Relaxed structures from a DFT study of an N vacancy near the interface of Si3N4 on the polar faces of GaN

They can include metastable forms and reference structures, such as a clean host or a free molecule. Learned potentials proposed many of the starting structures, and made any amorphous part.

A periodic cell (Ga75H21N145Si50, charge +1), relaxed in r2SCAN:
291
Lattice="11.4786 0 0 -0.4415 11.4701 0 -0.2932 -0.2245 23.9293" pbc="T T T"
H 7.346 10.325 0.015
N 10.203 1.26 0.382
N 0.054 6.601 0.511
N 9.252 4.401 0.661
N 2.962 5.518 0.717
N 1.782 0.445 0.765
N 7.064 1.955 0.796
N 1.036 3.597 0.827
N 6.189 5.006 0.795
N 2.208 8.796 0.808
N 10.585 9.639 0.752
N 4.332 11.078 0.804
N 8.344 7.36 0.913
N 5.256 8.034 0.875
N 4.027 2.685 1.013
N 7.459 10.392 1.013
Ga 0.48 1.717 1.204
Ga 8.816 2.498 1.198
Ga 11.048 4.796 1.337
Ga 1.774 6.979 1.344
Ga 10.169 7.84 1.33
Ga 0.889 10.193 1.34
Ga 9.282 10.995 1.295
Ga 6.582 0.27 1.446
Ga 4.753 6.205 1.358
Ga 3.446 0.876 1.5
Ga 5.852 3.177 1.489
Ga 7.934 5.566 1.466
Ga 7.02 8.597 1.536
Ga 3.946 9.321 1.489
Ga 2.738 3.895 1.815
N 0.414 1.741 3.26
N 8.848 2.496 3.251
N 11.023 4.799 3.291
N 4.798 6.282 3.321
N 1.749 7.047 3.306
N 10.155 7.836 3.29
N 0.861 10.121 3.317
N 9.264 10.93 3.277
N 6.571 0.188 3.4
N 3.515 0.934 3.44
N 5.729 3.253 3.43
N 7.917 5.548 3.381
N 7.028 8.594 3.441
N 3.941 9.347 3.401
N 2.645 3.981 3.632
Ga 1.709 0.45 3.981
Ga 10.151 1.234 3.956
Ga 7.091 1.976 3.982
Ga 0.806 3.475 4.033
Ga 9.259 4.254 3.965
Ga 6.144 5.035 4.025
Ga -0.02 6.568 3.986
Ga 8.394 7.333 4.008
Ga 5.257 8.062 4.033
Ga 2.151 8.851 3.998
Ga 10.575 9.642 3.953
Ga 7.497 10.415 3.992
Ga 4.008 2.678 4.131
Ga 3.062 5.822 4.076
Ga 4.39 11.134 4.067
N 10.134 1.215 5.933
N 7.05 1.975 5.946
N 9.249 4.269 5.921
N -0.032 6.57 5.936
N 8.376 7.341 5.945
N 2.153 8.862 5.946
N 10.563 9.64 5.914
N 7.486 10.404 5.944
N 1.717 0.451 5.955
N 3.952 2.721 6.046
N 0.832 3.495 5.976
N 6.141 5.037 5.962
N 3.052 5.81 5.998
N 5.254 8.077 5.967
N 4.377 11.142 6.004
Ga 6.595 0.196 6.605
Ga 3.475 0.939 6.645
Ga 0.406 1.715 6.638
Ga 8.809 2.483 6.585
Ga 5.727 3.24 6.619
Ga 2.604 4.008 6.62
Ga 11.005 4.784 6.597
Ga 7.919 5.549 6.558
Ga 4.822 6.298 6.629
Ga 1.727 7.088 6.611
Ga 10.135 7.872 6.587
Ga 7.032 8.617 6.566
Ga 3.921 9.353 6.605
Ga 0.836 10.144 6.614
Ga 9.248 10.905 6.595
N 8.786 2.492 8.538
N 11.013 4.79 8.545
N 7.902 5.563 8.495
N 1.731 7.088 8.543
N 10.129 7.901 8.538
N 7.013 8.623 8.51
N 3.909 9.349 8.543
N 6.569 0.189 8.563
N 3.465 0.957 8.592
N 0.41 1.721 8.606
N 5.697 3.237 8.561
N 2.597 4.014 8.571
N 4.81 6.286 8.563
N 0.838 10.146 8.585
N 9.236 10.906 8.559
Ga 9.225 4.298 9.13
Ga -0.041 6.6 9.146
Ga 8.354 7.353 9.115
Ga 5.254 8.083 9.146
Ga 10.106 1.221 9.201
Ga 7.02 1.973 9.195
Ga 3.921 2.746 9.223
Ga 0.849 3.511 9.25
Ga 6.155 5.017 9.169
Ga 3.029 5.798 9.206
Ga 2.151 8.859 9.227
Ga 7.466 10.392 9.184
Ga 4.34 11.132 9.179
Ga 1.726 0.437 9.294
Ga 10.564 9.676 9.277
N 8.352 7.381 11.032
N 10.075 1.242 11.141
N 9.207 4.342 11.053
N 6.153 4.988 11.115
N 3.011 5.804 11.149
N -0.054 6.637 11.064
N 5.252 8.05 11.079
N 4.288 11.092 11.114
N 7.004 1.959 11.163
N 3.908 2.759 11.179
N 0.834 3.528 11.245
N 2.152 8.835 11.183
N 7.44 10.393 11.153
N 1.731 0.43 11.277
N 10.564 9.744 11.313
Ga 6.487 0.153 11.718
Ga 8.784 2.566 11.7
Ga 10.967 4.869 11.658
Ga 7.882 5.627 11.716
Ga 4.805 6.253 11.704
Ga 10.096 7.902 11.734
Ga 7.004 8.589 11.703
Ga 5.681 3.221 11.779
Ga 1.68 7.053 11.82
Ga 3.937 9.284 11.752
Ga 3.506 0.967 11.864
Ga 0.361 1.712 11.86
Ga 2.609 4.053 11.925
Ga 9.134 10.999 11.865
Ga 0.934 10.107 12.011
H 0.217 1.52 13.399
N 6.093 -0.013 13.549
H 3.801 1.137 13.455
N 8.938 2.956 13.552
N 10.787 5.205 13.59
N 8.076 5.783 13.634
N 5.004 6.104 13.601
N 9.987 7.829 13.633
N 6.971 8.289 13.595
N 1.392 7.136 13.742
N 4.047 8.684 13.743
N 2.937 4.278 13.805
N 9.009 -0.004 13.937
N 5.569 3.142 13.871
H -0.022 4.543 14.011
N 1.562 9.827 13.967
H 6.538 3.389 14.104
Si 9.141 4.577 14.083
Si 8.388 7.427 14.149
H 4.256 9.622 14.121
Si 5.481 7.614 14.19
Si -0.229 6.842 14.263
Si 4.544 4.655 14.355
H 0.427 2.667 14.456
Si 2.372 8.344 14.481
H 9.308 10.97 14.483
Si 5.574 1.327 14.559
Si 6.944 11.174 14.626
Si 8.814 1.716 14.706
N 0.535 3.399 15.165
N 7.234 1.376 15.28
Si 2.157 3.911 15.269
Si 0.89 10.607 15.259
N 1.511 0.815 15.531
N 10.661 10.649 15.675
N 9.187 4.331 15.753
N 4.634 0.464 15.907
N 10.076 1.836 15.906
N 3.349 2.75 15.864
N 5.663 7.655 15.903
N 8.445 7.867 15.858
N 6.567 10.182 15.943
N -0.406 6.788 16.014
N 4.691 4.845 16.091
Si 10.593 3.46 16.18
N 2.78 8.053 16.174
Si -0.121 0.811 16.268
Si 3.015 1.187 16.29
H 9.026 5.124 16.36
N 1.929 5.257 16.403
Si 7.007 8.588 16.441
Si 9.785 7.584 16.888
Si 4.351 7.938 16.904
N 1.272 10.046 16.913
Si 5.236 10.871 16.921
Si 4.527 3.357 16.982
H 6.383 2.051 17.081
Si 3.425 5.407 17.198
Si 0.473 5.75 17.155
Si -0.383 10.198 17.294
N 11.047 4.202 17.632
Si 2.486 9.168 17.61
N 4.217 9.586 17.551
N 5.671 2.376 17.743
H 6.78 6.045 17.794
N 10.284 8.914 17.931
N -0.178 0.323 18.005
N 2.619 1.355 17.962
N 9.37 6.436 18.079
N 4.029 6.711 18.105
N 6.791 0.121 18.195
N 3.478 4.016 18.203
N 7.012 8.752 18.155
H 2.104 0.584 18.355
H 8.702 2.176 18.394
N 0.569 6.742 18.594
Si 7.882 6.011 18.766
Si 7.285 10.336 18.88
N 9.528 2.199 18.989
Si 2.712 2.741 18.957
Si 9.982 3.882 19.052
Si 5.899 1.299 19.182
Si 10.195 0.672 19.313
N 8.314 4.457 19.331
Si 10.527 6.504 19.37
N 2.061 8.857 19.351
N 8.898 10.639 19.453
Si 10.056 9.284 19.624
Si 6.421 8.118 19.725
Si 4.232 6.275 19.826
Si 1.565 7.262 19.942
N 4.91 0.01 20.015
N 1.287 3.007 20.018
N 10.893 4.957 20.083
N 3.754 2.379 20.232
N 5.377 4.932 20.169
N 7.449 6.873 20.217
N 2.518 5.839 20.264
N 9.856 7.765 20.314
N 4.815 7.927 20.298
N 6.548 9.749 20.32
N 6.39 2.511 20.394
N 2.067 0.35 20.532
Si 7.109 4.086 20.469
Si 1.065 4.655 20.606
N -0.089 9.894 20.593
Si 1.653 10.059 20.598
Si 0.867 1.502 20.677
Si 4.912 3.405 20.797
Si 4.709 9.764 20.815
Si 3.702 0.813 20.874
N 10.826 0.938 21.029
H -0.479 10.673 21.13
Si 8.643 7.348 21.46
H 0.103 8.205 21.51
N 0.665 7.355 21.554
N 3.055 9.942 21.694
Si 7.174 10.053 21.927
N 8.271 0.2 22.145
N 9.495 2.951 22.199
N 7.285 4.545 22.157
H 7.451 0.792 22.316
N 0.8 4.811 22.303
N 9.528 6.021 22.344
N 8.118 8.703 22.316
Si 9.603 1.333 22.422
N 5.441 10.151 22.413
N 4.688 3.658 22.478
N 3.928 1.005 22.565
Si -0.216 6.207 22.624
H 5.308 6.208 22.671
Si 8.888 4.367 22.783
Si 5.811 4.848 22.973
Si 3.989 10.862 22.99
Si 3.605 2.57 23.215
Si 1.753 4.074 23.471
H 1.974 8.583 23.715
H 10.216 9.402 23.66
H 7.995 7.284 23.831
H 5.009 7.895 23.787

A periodic cell (Ga75H21N145Si50, charge +1), relaxed in HSE06:
291
Lattice="11.4786 0 0 -0.4415 11.4701 0 -0.2932 -0.2245 23.9293" pbc="T T T"
H 7.199 10.4 0.013
N 10.084 1.229 0.386
N 0.066 6.594 0.535
N 6.684 2.061 0.638
N 0.805 3.473 0.673
N 9.194 4.419 0.664
N 1.706 0.457 0.779
N 6.218 5.061 0.813
N 3.107 5.774 0.844
N 2.171 8.841 0.833
N 10.554 9.656 0.769
N 4.288 11.042 0.8
N 4.067 2.694 0.91
N 8.344 7.42 0.922
N 5.281 8.102 0.906
N 7.387 10.474 1
Ga 8.683 2.527 1.131
Ga 0.387 1.663 1.306
Ga 2.658 4.027 1.282
Ga 10.185 7.849 1.341
Ga 9.222 10.971 1.306
Ga 3.383 0.925 1.438
Ga 11.023 4.819 1.353
Ga 4.781 6.3 1.422
Ga 1.81 7.002 1.359
Ga 0.864 10.2 1.359
Ga 6.456 0.28 1.468
Ga 7.926 5.637 1.488
Ga 3.906 9.311 1.531
Ga 7.011 8.657 1.554
Ga 5.723 3.4 1.715
N 8.735 2.496 3.159
N 0.342 1.735 3.286
N 2.588 3.982 3.3
N 10.987 4.805 3.279
N 1.708 7.078 3.336
N 10.132 7.849 3.3
N 0.826 10.13 3.333
N 9.216 10.935 3.278
N 6.524 0.233 3.391
N 3.469 0.95 3.396
N 7.905 5.576 3.397
N 4.833 6.324 3.391
N 3.912 9.365 3.434
N 7.01 8.629 3.457
N 5.693 3.304 3.553
Ga 10.078 1.243 3.944
Ga 0.831 3.5 3.95
Ga 9.225 4.259 3.941
Ga 1.675 0.452 3.978
Ga 7.03 1.99 4.036
Ga 3.873 2.735 4.042
Ga 3.033 5.779 3.95
Ga -0.039 6.582 3.992
Ga 8.378 7.365 4.026
Ga 2.118 8.854 4.021
Ga 10.544 9.652 3.964
Ga 7.455 10.439 4.007
Ga 6.141 5.106 4.104
Ga 5.237 8.093 4.072
Ga 4.329 11.164 4.067
N 1.686 0.457 5.946
N 10.087 1.231 5.913
N 0.821 3.506 5.913
N 9.22 4.263 5.898
N 3.029 5.794 5.924
N -0.064 6.574 5.938
N 10.531 9.651 5.92
N 7.017 1.982 5.967
N 3.9 2.743 5.982
N 6.129 5.053 6.013
N 8.352 7.352 5.959
N 5.231 8.098 5.998
N 2.128 8.871 5.964
N 7.45 10.419 5.951
N 4.345 11.163 6
Ga 6.558 0.201 6.624
Ga 3.442 0.965 6.629
Ga 0.378 1.734 6.603
Ga 8.777 2.494 6.599
Ga 5.672 3.25 6.605
Ga 2.575 4.024 6.603
Ga 10.988 4.779 6.57
Ga 7.91 5.558 6.577
Ga 4.776 6.308 6.62
Ga 1.715 7.074 6.582
Ga 10.116 7.879 6.596
Ga 7.008 8.627 6.587
Ga 3.892 9.371 6.616
Ga 0.809 10.15 6.618
Ga 9.217 10.916 6.598
N 8.763 2.495 8.541
N 5.667 3.234 8.549
N 10.995 4.784 8.523
N 7.891 5.562 8.507
N 1.719 7.081 8.525
N 10.114 7.902 8.543
N 6.998 8.626 8.526
N 6.547 0.19 8.573
N 3.446 0.963 8.577
N 0.386 1.726 8.576
N 2.577 4.016 8.556
N 4.784 6.287 8.558
N 3.891 9.354 8.552
N 0.816 10.145 8.583
N 9.214 10.909 8.559
Ga 9.214 4.297 9.135
Ga -0.052 6.594 9.134
Ga 8.34 7.354 9.126
Ga 10.09 1.223 9.196
Ga 6.993 1.976 9.198
Ga 3.896 2.748 9.224
Ga 0.833 3.509 9.238
Ga 6.131 5.016 9.162
Ga 3.01 5.795 9.21
Ga 5.233 8.081 9.151
Ga 2.131 8.853 9.219
Ga 7.445 10.395 9.199
Ga 4.316 11.136 9.189
Ga 1.704 0.439 9.277
Ga 10.546 9.677 9.281
N 8.342 7.372 11.038
N 10.063 1.236 11.135
N 9.202 4.332 11.055
N 6.142 4.976 11.112
N -0.061 6.627 11.053
N 5.243 8.037 11.085
N 4.278 11.083 11.122
N 6.992 1.954 11.163
N 3.895 2.751 11.176
N 0.829 3.521 11.233
N 3.002 5.794 11.154
N 2.142 8.826 11.175
N 7.426 10.389 11.167
N 1.715 0.421 11.253
N 10.551 9.736 11.313
Ga 6.472 0.151 11.732
Ga 8.774 2.557 11.703
Ga 10.963 4.861 11.655
Ga 7.873 5.615 11.716
Ga 4.797 6.238 11.716
Ga 10.089 7.89 11.733
Ga 6.995 8.578 11.712
Ga 0.354 1.705 11.846
Ga 5.665 3.21 11.783
Ga 1.671 7.047 11.819
Ga 3.926 9.271 11.754
Ga 3.485 0.955 11.867
Ga 2.605 4.043 11.934
Ga 9.125 10.994 11.868
Ga 0.927 10.1 12.005
H 0.221 1.504 13.391
H 3.724 1.102 13.451
N 6.097 0.003 13.568
N 8.939 2.94 13.554
N 10.797 5.188 13.586
N 8.082 5.761 13.63
N 5.011 6.074 13.614
N 9.987 7.805 13.63
N 6.972 8.261 13.601
N 1.393 7.129 13.74
N 4.05 8.66 13.747
N 2.952 4.248 13.817
N 9.014 -0.009 13.947
N 5.57 3.113 13.888
H -0.014 4.528 14.01
N 1.567 9.815 13.961
H 6.541 3.362 14.107
Si 9.154 4.562 14.078
Si 8.392 7.401 14.149
H 4.263 9.593 14.129
Si 5.484 7.586 14.199
Si -0.224 6.827 14.26
Si 4.55 4.625 14.378
H 0.454 2.648 14.459
Si 2.374 8.333 14.488
H 9.314 10.968 14.491
Si 5.599 1.325 14.606
Si 6.952 11.171 14.637
Si 8.831 1.708 14.72
N 0.554 3.387 15.155
N 7.254 1.364 15.307
Si 2.177 3.887 15.286
Si 0.907 10.599 15.259
N 1.528 0.803 15.553
N 9.21 4.32 15.745
N 10.679 10.643 15.667
N 4.649 0.454 15.932
N 10.099 1.831 15.909
N 3.355 2.721 15.892
N 5.676 7.631 15.91
N 8.457 7.84 15.856
N 6.581 10.162 15.943
N -0.389 6.777 16.01
N 4.696 4.807 16.115
Si 10.618 3.454 16.167
N 2.792 8.038 16.182
Si -0.104 0.797 16.278
Si 3.019 1.162 16.343
H 9.055 5.112 16.352
N 1.951 5.237 16.411
Si 7.023 8.567 16.436
Si 9.805 7.574 16.884
Si 4.36 7.912 16.907
N 1.289 10.024 16.9
Si 5.256 10.847 16.929
Si 4.521 3.324 17.016
H 6.388 2.026 17.113
Si 0.498 5.749 17.15
Si 3.433 5.367 17.226
Si -0.363 10.188 17.285
N 4.239 9.558 17.546
N 11.076 4.208 17.608
Si 2.505 9.165 17.619
N 5.664 2.337 17.764
H 6.803 6.057 17.853
N 10.306 8.902 17.919
N -0.147 0.303 17.999
N 2.606 1.316 18.015
N 9.409 6.43 18.084
N 4.049 6.68 18.111
N 6.799 0.094 18.2
N 3.489 3.981 18.245
N 7.06 8.738 18.152
H 1.936 0.636 18.346
H 8.745 2.159 18.556
N 0.62 6.751 18.586
Si 7.938 6.004 18.79
Si 7.336 10.331 18.868
Si 2.702 2.7 19.021
Si 10.055 3.888 19.027
N 9.625 2.205 19.062
Si 5.875 1.252 19.183
N 8.356 4.432 19.318
Si 10.309 0.666 19.372
Si 10.582 6.509 19.362
N 2.102 8.881 19.369
N 8.946 10.644 19.445
Si 10.104 9.293 19.609
Si 6.485 8.099 19.715
Si 4.264 6.25 19.825
Si 1.611 7.282 19.943
N 4.917 -0.069 20.012
N 1.336 3.017 20.061
N 10.936 4.968 20.059
N 3.838 2.312 20.231
N 5.42 4.889 20.221
N 2.558 5.858 20.282
N 7.514 6.86 20.252
N 9.924 7.773 20.309
N 4.881 7.891 20.275
N 6.606 9.732 20.311
N 6.452 2.456 20.391
Si 7.133 4.055 20.426
Si 1.135 4.664 20.6
N -0.04 9.924 20.557
Si 1.691 10.112 20.64
N 2.102 0.398 20.83
Si 4.963 3.344 20.83
Si 4.753 9.698 20.796
Si 3.774 0.774 20.944
N 10.859 0.901 21.083
H -0.436 10.716 21.076
Si 0.949 1.67 21.182
Si 8.724 7.371 21.459
H 0.136 8.173 21.522
N 0.717 7.336 21.562
N 3.119 9.867 21.709
H 7.476 0.858 21.857
Si 7.234 10.029 21.911
N 8.267 0.251 22.087
N 7.422 4.391 22.146
N 0.773 4.736 22.303
N 8.23 8.734 22.322
Si 9.685 1.239 22.427
N 9.594 6.039 22.361
N 5.524 9.983 22.423
N 9.966 3.014 22.456
N 4.876 3.543 22.533
N 4.337 0.869 22.563
Si -0.122 6.187 22.644
H 5.505 6.173 22.602
Si 8.984 4.434 22.813
Si 0.246 3.205 22.863
Si 5.932 4.813 22.973
Si 4.082 10.692 22.985
Si 4.848 2.15 23.497
H 1.957 8.614 23.743
H 10.182 9.407 23.68
H 8 7.353 23.84
H 5.015 7.948 23.818

A periodic cell (Ga75H21N145Si50, net moment 1 μB), relaxed in HSE06:
291
Lattice="11.4786 0 0 -0.4415 11.4701 0 -0.2932 -0.2245 23.9293" pbc="T T T"
H 7.279 10.304 0.026
N 10.159 1.212 0.415
N 0.064 6.6 0.533
N 0.793 3.481 0.697
N 9.209 4.412 0.685
N 1.737 0.447 0.79
N 7.029 1.97 0.822
N 6.189 5.012 0.775
N 2.197 8.852 0.827
N 10.574 9.634 0.778
N 4.329 11.082 0.799
N 3.953 2.722 0.899
N 3.089 5.771 0.861
N 8.343 7.372 0.931
N 5.29 8.077 0.909
N 7.436 10.401 1.015
Ga 8.776 2.497 1.245
Ga 0.419 1.654 1.318
Ga 10.177 7.832 1.344
Ga 9.252 10.961 1.313
Ga 2.598 4.062 1.384
Ga 11.011 4.827 1.362
Ga 4.781 6.259 1.422
Ga 1.812 7.021 1.351
Ga 0.88 10.194 1.362
Ga 6.557 0.277 1.458
Ga 3.415 0.91 1.452
Ga 5.781 3.207 1.461
Ga 7.899 5.582 1.477
Ga 3.942 9.331 1.506
Ga 7.024 8.614 1.567
N 0.378 1.728 3.305
N 8.826 2.501 3.268
N 11.006 4.812 3.295
N 1.717 7.086 3.338
N 10.138 7.841 3.307
N 0.843 10.128 3.34
N 9.243 10.931 3.294
N 6.557 0.197 3.409
N 3.497 0.946 3.401
N 5.698 3.27 3.402
N 2.586 3.992 3.356
N 7.911 5.553 3.392
N 4.84 6.312 3.389
N 3.933 9.361 3.42
N 7.026 8.609 3.47
Ga 1.705 0.45 3.979
Ga 10.119 1.23 3.982
Ga 7.047 1.992 3.972
Ga 3.922 2.74 4.009
Ga 0.832 3.495 3.974
Ga 9.249 4.263 3.97
Ga 6.136 5.04 4.036
Ga 3.042 5.791 3.959
Ga -0.024 6.584 3.994
Ga 8.383 7.339 4.022
Ga 2.141 8.858 4.013
Ga 10.56 9.644 3.965
Ga 7.479 10.424 4.01
Ga 5.25 8.079 4.062
Ga 4.366 11.157 4.058
N 10.112 1.218 5.949
N 7.028 1.983 5.939
N 0.827 3.503 5.935
N 9.237 4.271 5.925
N 3.037 5.797 5.932
N -0.049 6.573 5.946
N 10.547 9.643 5.927
N 1.704 0.454 5.952
N 3.919 2.742 5.965
N 6.135 5.035 5.972
N 8.362 7.343 5.961
N 5.242 8.092 5.995
N 2.144 8.87 5.962
N 7.471 10.41 5.961
N 4.36 11.157 6
Ga 6.576 0.204 6.602
Ga 3.462 0.966 6.614
Ga 0.396 1.728 6.616
Ga 8.784 2.489 6.584
Ga 5.689 3.241 6.588
Ga 2.592 4.019 6.59
Ga 11 4.782 6.582
Ga 7.907 5.55 6.565
Ga 4.795 6.296 6.598
Ga 1.728 7.077 6.582
Ga 10.124 7.872 6.594
Ga 7.02 8.621 6.58
Ga 3.908 9.368 6.609
Ga 0.825 10.147 6.614
Ga 9.234 10.906 6.607
N 8.769 2.494 8.537
N 5.675 3.233 8.541
N 11.002 4.786 8.536
N 7.891 5.561 8.502
N 4.794 6.284 8.546
N 1.725 7.083 8.527
N 10.119 7.9 8.546
N 7.004 8.624 8.523
N 3.899 9.353 8.55
N 6.557 0.191 8.563
N 3.455 0.964 8.571
N 0.397 1.725 8.59
N 2.586 4.015 8.551
N 0.824 10.145 8.585
N 9.223 10.905 8.569
Ga 9.216 4.297 9.127
Ga -0.045 6.597 9.135
Ga 8.343 7.351 9.12
Ga 5.24 8.078 9.141
Ga 10.095 1.224 9.192
Ga 7 1.976 9.188
Ga 3.905 2.748 9.213
Ga 0.842 3.511 9.236
Ga 6.136 5.013 9.155
Ga 3.019 5.796 9.198
Ga 2.14 8.854 9.216
Ga 7.45 10.394 9.191
Ga 4.327 11.138 9.176
Ga 1.715 0.439 9.275
Ga 10.554 9.675 9.281
N 8.343 7.375 11.035
N 10.064 1.24 11.134
N 9.202 4.336 11.052
N 6.143 4.979 11.109
N 3.004 5.798 11.146
N -0.061 6.631 11.056
N 5.244 8.04 11.078
N 4.28 11.087 11.113
N 6.993 1.958 11.158
N 3.897 2.754 11.17
N 0.83 3.526 11.233
N 2.143 8.83 11.175
N 7.427 10.391 11.163
N 1.719 0.423 11.254
N 10.553 9.739 11.315
Ga 6.474 0.155 11.726
Ga 8.774 2.561 11.698
Ga 10.962 4.864 11.652
Ga 7.873 5.619 11.713
Ga 4.798 6.243 11.709
Ga 10.088 7.893 11.732
Ga 6.995 8.581 11.706
Ga 3.928 9.275 11.747
Ga 0.356 1.708 11.841
Ga 5.666 3.213 11.779
Ga 1.673 7.05 11.816
Ga 3.489 0.958 11.858
Ga 2.605 4.048 11.924
Ga 9.126 10.998 11.863
Ga 0.927 10.103 12.004
H 3.732 1.112 13.444
H 0.221 1.51 13.386
N 6.09 0.008 13.56
N 8.933 2.949 13.551
N 10.789 5.196 13.584
N 8.076 5.769 13.629
N 5.005 6.084 13.608
N 9.979 7.812 13.629
N 6.965 8.268 13.596
N 1.384 7.135 13.737
N 4.042 8.669 13.741
N 2.94 4.264 13.806
N 9.006 -0.001 13.944
N 5.561 3.123 13.882
H -0.025 4.534 14.01
N 1.554 9.819 13.961
H 6.53 3.373 14.106
Si 9.147 4.569 14.077
H 4.254 9.602 14.124
Si 8.384 7.409 14.15
Si 5.476 7.597 14.195
Si -0.233 6.835 14.261
Si 4.538 4.636 14.37
H 0.443 2.65 14.459
Si 2.365 8.34 14.485
H 9.304 10.975 14.491
Si 5.585 1.332 14.595
Si 6.942 11.181 14.634
Si 8.821 1.716 14.716
N 0.542 3.395 15.15
N 7.242 1.375 15.295
Si 2.162 3.903 15.276
Si 0.886 10.597 15.259
N 1.507 0.803 15.536
N 9.201 4.325 15.744
N 10.659 10.642 15.672
N 4.633 0.462 15.917
N 10.089 1.836 15.903
N 3.339 2.731 15.869
N 5.666 7.645 15.905
N 8.445 7.851 15.857
N 6.569 10.175 15.94
N -0.404 6.787 16.009
N 4.677 4.821 16.104
Si 10.608 3.458 16.168
N 2.78 8.048 16.174
Si -0.121 0.798 16.281
Si 2.999 1.173 16.318
H 9.041 5.112 16.355
N 1.934 5.255 16.396
Si 7.011 8.581 16.44
Si 9.791 7.582 16.889
Si 4.348 7.928 16.9
N 1.269 10.024 16.899
Si 5.243 10.864 16.929
Si 4.5 3.336 17
H 6.376 2.043 17.096
Si 3.416 5.385 17.216
Si 0.484 5.758 17.15
Si -0.382 10.192 17.294
N 4.222 9.572 17.534
N 11.07 4.213 17.607
Si 2.489 9.171 17.62
N 5.642 2.347 17.738
H 6.808 6.058 17.831
N 10.283 8.91 17.929
N -0.167 0.307 18.001
N 2.562 1.333 17.978
N 9.4 6.433 18.084
N 4.031 6.699 18.102
N 6.779 0.115 18.197
N 3.458 3.993 18.222
N 7.042 8.757 18.153
H 1.91 0.643 18.324
N 0.606 6.761 18.582
H 8.687 2.177 18.682
Si 7.925 6.006 18.789
Si 7.314 10.352 18.874
Si 2.674 2.706 18.993
Si 10.052 3.895 19.032
N 9.626 2.216 19.063
Si 5.834 1.28 19.181
N 8.359 4.443 19.327
Si 10.299 0.674 19.387
Si 10.57 6.513 19.368
N 2.083 8.885 19.365
N 8.927 10.656 19.46
Si 10.079 9.296 19.624
Si 6.471 8.117 19.721
Si 4.26 6.274 19.819
Si 1.596 7.285 19.944
N 4.902 -0.075 19.988
N 3.87 2.284 20.129
N 1.344 3.026 20.073
N 5.428 4.918 20.15
N 10.938 4.974 20.058
N 7.493 6.867 20.241
N 2.553 5.869 20.278
N 9.899 7.771 20.314
N 4.865 7.914 20.277
N 6.594 9.747 20.315
N 6.426 2.49 20.362
Si 7.127 4.06 20.428
Si 1.134 4.67 20.613
N -0.064 9.913 20.575
Si 1.67 10.116 20.634
N 2.061 0.403 20.739
Si 4.938 3.382 20.753
Si 4.736 9.728 20.809
Si 3.734 0.756 20.882
N 10.852 0.896 21.093
H -0.451 10.72 21.082
Si 0.944 1.677 21.196
Si 8.695 7.365 21.464
H 0.119 8.171 21.521
N 0.695 7.33 21.557
N 3.103 9.905 21.705
Si 7.221 10.058 21.913
N 8.28 0.249 22.16
N 7.374 4.367 22.154
N 0.759 4.739 22.31
N 8.188 8.729 22.313
N 4.676 3.67 22.424
N 9.561 6.023 22.362
N 5.503 10.082 22.413
H 7.472 0.784 22.49
N 4.179 0.95 22.526
Si 9.704 1.237 22.467
N 9.957 3.012 22.475
Si -0.15 6.18 22.645
H 5.524 6.187 22.59
Si 8.948 4.408 22.837
Si 0.247 3.204 22.881
Si 5.863 4.796 22.952
Si 4.064 10.806 22.984
Si 3.683 2.464 23.112
H 1.975 8.631 23.737
H 10.204 9.395 23.689
H 5.035 7.914 23.822
H 7.992 7.303 23.851
